Relaxed structures from a DFT study of the aqueous cleavage of the Si-N bond of Si(NH2)3-NHSi(NH2)3 (a cluster model of silicon nitride) by acid hydrolysis with H3O⁺; 3 further explicit waters

They can include metastable forms and fragments. Learned potentials proposed many of the starting structures.

The reactants' complex (22 H, 7 N, 4 O and 2 Si atoms, charge +1, singlet), relaxed in B3LYP-D4 in a continuum of water:
35
pbc="F F F"
N 1.111 -2.898 -0.037
Si 0.903 -1.44 -0.863
N 1.102 -1.67 -2.531
N 2.273 -0.251 -0.525
N -0.495 -0.68 -0.234
Si -1.233 0.869 -0.424
N -0.574 2.15 0.531
N -0.917 1.324 -2.065
N -2.839 0.633 0.179
O 0.154 -1.15 3.152
O -2.446 -0.3 2.833
O 1.836 1.93 -2.318
O 1.596 0.922 1.981
H 0.826 -3.022 0.931
H 1.812 -3.577 -0.322
H 1.37 -0.9 -3.14
H 0.516 -2.339 -3.026
H 2.255 0.564 -1.182
H 3.2 -0.682 -0.609
H -0.924 -1.223 0.518
H -0.094 2.913 0.057
H -1.131 2.52 1.301
H -1.109 0.622 -2.78
H -1.31 2.216 -2.37
H -3.433 1.46 0.251
H -3.382 -0.126 -0.234
H 0.28 -1.25 4.107
H -0.789 -0.869 3.048
H 0.857 1.402 1.529
H -2.635 0.025 1.912
H -3.09 -1.007 2.987
H 0.857 1.755 -2.32
H 2.128 1.753 -3.225
H 1.139 0.184 2.449
H 2.184 0.146 0.44

The products' complex (22 H, 7 N, 4 O and 2 Si atoms, charge +1, singlet), relaxed in B3LYP-D4 in a continuum of water:
35
pbc="F F F"
N 1.747 1.006 -1.439
Si 0.883 2.381 -0.806
N 1.314 2.363 0.878
N 1.212 3.745 -1.79
N -0.823 2.16 -0.867
Si -0.698 -1.895 -0.435
N -1.148 -0.651 -1.869
N -0.254 -3.171 0.991
N -1.89 -1.159 0.592
O 0.88 -1.635 3.223
O -1.073 -3.124 -1.508
O -0.395 0.596 2.325
O 0.87 -1.382 -0.365
H 2.725 0.935 -1.15
H 1.723 0.908 -2.456
H -0.92 0.083 1.663
H 1.079 3.205 1.407
H 0.705 4.618 -1.653
H 2.162 3.928 -2.11
H -0.988 -4.041 -1.212
H -1.071 0.349 -1.585
H -0.537 -0.779 -2.68
H 0.494 -3.809 0.701
H -1.038 -3.759 1.29
H -2.283 -1.691 1.366
H -2.621 -0.582 0.181
H -2.104 -0.794 -2.209
H 0.102 -2.68 1.834
H 0.452 -0.775 2.971
H -1.335 1.99 -0.003
H -1.377 2.732 -1.502
H 2.278 2.11 1.102
H 0.222 1.167 1.796
H 0.557 -1.825 4.116
H 1.147 -0.523 -0.797

An intermediate (22 H, 7 N, 4 O and 2 Si atoms, charge +1, singlet), relaxed in B3LYP-D4 in a continuum of water:
35
pbc="F F F"
N -0.559 -1.429 -1.961
Si -0.601 -1.66 -0.246
N 0.631 -2.842 0.084
N -2.245 -1.972 0.175
N -0.116 -0.292 0.683
Si -0.685 1.318 0.994
N 1.029 1.761 1.839
N -0.432 2.609 -0.151
N -2.421 0.957 0.113
O 2.888 1.016 -0.37
O -1.414 1.613 2.471
O 3.219 -1.741 -0.142
O 0.792 1.136 -2.294
H 0.045 -2.038 -2.511
H -1.441 -1.295 -2.455
H 0.723 -3.125 1.061
H 0.596 -3.69 -0.485
H -2.74 -0.017 0.259
H -2.466 -2.138 1.157
H 0.869 -0.399 0.922
H 1.811 1.618 1.172
H 1.071 2.73 2.169
H 0.265 3.326 0.042
H -1.235 3.046 -0.601
H -2.365 1.07 -0.905
H -3.166 1.588 0.424
H 3.043 0.049 -0.257
H 2.219 1.058 -1.089
H 1.218 1.171 2.655
H -2.786 -2.609 -0.409
H -2.366 1.466 2.561
H 3.634 -2.086 -0.946
H 2.311 -2.152 -0.124
H 0.345 0.257 -2.218
H 0.327 1.694 -1.621

An intermediate (22 H, 7 N, 4 O and 2 Si atoms, charge +1, singlet), relaxed in B3LYP-D4 in a continuum of water:
35
pbc="F F F"
N -0.85 1.277 -2.73
Si -0.696 -0.351 -2.185
N -0.038 -1.632 -3.096
N -2.263 -0.812 -1.742
N 0.548 -0.181 -0.865
Si 0.284 -1.076 0.904
N 0.063 -2.584 0.123
N 0.014 -1.942 2.659
N 1.85 -0.486 1.436
O 1.624 2.026 2.634
O -0.992 -0.089 1.3
O -1.594 2.205 -0.087
O 0.454 3.764 0.893
H -1.558 1.468 -3.44
H -0.003 1.8 -2.952
H 1.667 1.114 2.222
H 0.952 -1.664 -3.331
H -2.459 -1.758 -1.426
H -2.912 -0.143 -1.337
H 1.123 3.988 0.227
H 0.128 -2.719 -0.883
H -0.088 -3.46 0.614
H 0.103 -1.268 3.425
H -0.929 -2.337 2.736
H 2.318 -1.012 2.174
H 2.546 -0.278 0.721
H 1.449 -0.518 -1.225
H 0.669 -2.705 2.856
H -0.868 2.803 0.218
H -1.206 0.711 0.761
H 0.708 0.812 -0.663
H -0.596 -2.071 -3.825
H -1.409 2.05 -1.043
H 1.052 1.925 3.41
H 0.91 3.142 1.518

An intermediate (22 H, 7 N, 4 O and 2 Si atoms, charge +1, singlet), relaxed in B3LYP-D4 in a continuum of water:
35
pbc="F F F"
N 0.686 2.553 -0.838
Si -0.229 1.258 -1.548
N -1.867 1.597 -1.022
N 0.193 1.226 -3.204
N 0.063 -0.331 -0.961
Si -0.702 -1.343 0.238
N -2.291 -1.949 -0.004
N 0.032 -2.969 -0.656
N 0.262 -1.738 1.647
O 0.005 1.361 2.917
O 2.19 1.769 1.422
O 2.888 -0.901 1.207
O -1.451 0.139 1.141
H 0.169 3.288 -0.354
H 1.404 2.984 -1.419
H -2.152 2.577 -1.01
H -2.605 1.058 -1.48
H -0.068 0.439 -3.794
H 0.25 2.086 -3.744
H 0.807 -0.79 -1.485
H -3.117 -1.445 0.304
H -2.519 -2.714 -0.63
H -0.248 -3.836 -0.186
H -0.286 -3.049 -1.627
H 0.394 -2.729 1.847
H 0.019 -1.276 2.523
H 1.057 -2.976 -0.686
H -0.364 2.219 3.178
H 0.851 1.569 2.426
H 1.705 1.996 0.585
H 2.506 0.842 1.296
H 1.95 -1.227 1.338
H 3.115 -1.152 0.299
H -1.755 0.831 0.45
H -0.891 0.631 1.83

An intermediate (22 H, 7 N, 4 O and 2 Si atoms, charge +1, singlet), relaxed in B3LYP-D4 in a continuum of water:
35
pbc="F F F"
N 1.076 2.642 -0.243
Si 0.33 1.388 -1.154
N -1.448 1.786 -0.883
N 0.734 1.452 -2.797
N 0.496 -0.202 -0.591
Si -0.38 -1.111 0.643
N -1.973 -1.708 0.196
N 0.359 -2.823 -0.338
N 0.536 -1.675 2.032
O -2.793 -0.393 -2.123
O 0.948 1.974 2.54
O 2.823 -0.124 2.374
O -1.057 0.27 1.441
H 0.702 3.587 -0.355
H 2.095 2.692 -0.299
H -1.711 2.763 -1.053
H -2.046 1.167 -1.474
H 0.439 0.742 -3.464
H 0.982 2.327 -3.253
H 1.134 -0.734 -1.182
H -2.724 -1.39 0.806
H -2.102 -2.703 0.018
H 0.043 -3.692 0.103
H 0.056 -2.867 -1.315
H 0.832 -2.648 2.086
H 0.14 -1.409 2.934
H 1.383 -2.864 -0.348
H -2.487 -0.937 -1.338
H -2.29 -0.735 -2.878
H 0.984 2.302 1.608
H 1.672 1.308 2.571
H 3.276 -0.014 1.524
H 2.049 -0.73 2.178
H -1.668 1.535 0.1
H -0.411 0.82 1.931

An intermediate (22 H, 7 N, 4 O and 2 Si atoms, charge +1, singlet), relaxed in B3LYP-D4 in a continuum of water:
35
pbc="F F F"
N 2.779 1.595 1.385
Si 2.207 0.328 0.404
N 3.014 -1.089 0.839
N 2.16 0.411 -1.306
N 0.412 0.351 0.817
Si -0.645 -1.101 0.341
N 0.097 -2.504 -0.274
N -0.376 -1.813 2.167
N -0.809 -0.392 -1.437
O -2.268 1.963 -1.68
O -2.22 -0.881 0.745
O -4.018 0.304 -0.829
O -0.304 2.795 -0.282
H 3.779 1.781 1.435
H 2.247 2.458 1.486
H 0.132 -0.249 -1.832
H 2.912 -1.955 0.317
H 1.839 1.274 -1.745
H 2.958 0.042 -1.822
H -1.116 2.547 -0.864
H 0.257 -2.671 -1.263
H 0.45 -3.267 0.295
H -0.74 -1.188 2.894
H -0.885 -2.696 2.28
H -1.292 -1.055 -2.051
H -1.332 0.523 -1.537
H 0.332 0.528 1.825
H 0.603 -2.009 2.405
H -3.389 1.003 -1.246
H -2.878 -0.476 0.112
H 0.04 1.25 0.394
H 3.33 -1.248 1.792
H -4.314 -0.253 -1.564
H -2.325 2.288 -2.589
H -0.637 3.409 0.389

An intermediate (22 H, 7 N, 4 O and 2 Si atoms, charge +1, singlet), relaxed in B3LYP-D4 in a continuum of water:
35
pbc="F F F"
N 2.725 -0.532 1.357
Si 2.159 0.793 0.47
N 2.528 0.804 -1.203
N 2.591 2.231 1.257
N 0.328 0.618 0.466
Si -0.502 -0.999 -0.022
N 0.547 -2.346 -0.182
N -0.621 -1.417 1.937
N -0.104 -0.518 -1.895
O -0.815 2.698 -1.139
O -2.08 -0.871 -0.187
O -3.083 1.216 -1.375
O -3.905 -1.56 1.569
H 3.628 -0.488 1.823
H 2.473 -1.481 1.086
H 0.888 -0.262 -2.03
H 2.297 1.63 -1.758
H 2.707 3.099 0.739
H 2.372 2.404 2.236
H -4.747 -1.533 1.092
H 0.895 -2.672 -1.079
H 0.64 -3.067 0.528
H -1.22 -0.751 2.434
H -1.056 -2.335 2.074
H -0.326 -1.29 -2.53
H -0.664 0.28 -2.208
H 0.001 0.899 1.398
H 0.277 -1.44 2.433
H -1.672 2.23 -1.319
H -2.718 0.373 -0.943
H -0.05 1.377 -0.151
H 3.443 0.452 -1.483
H -3.333 0.96 -2.275
H -0.393 2.796 -2.006
H -3.211 -1.298 0.886
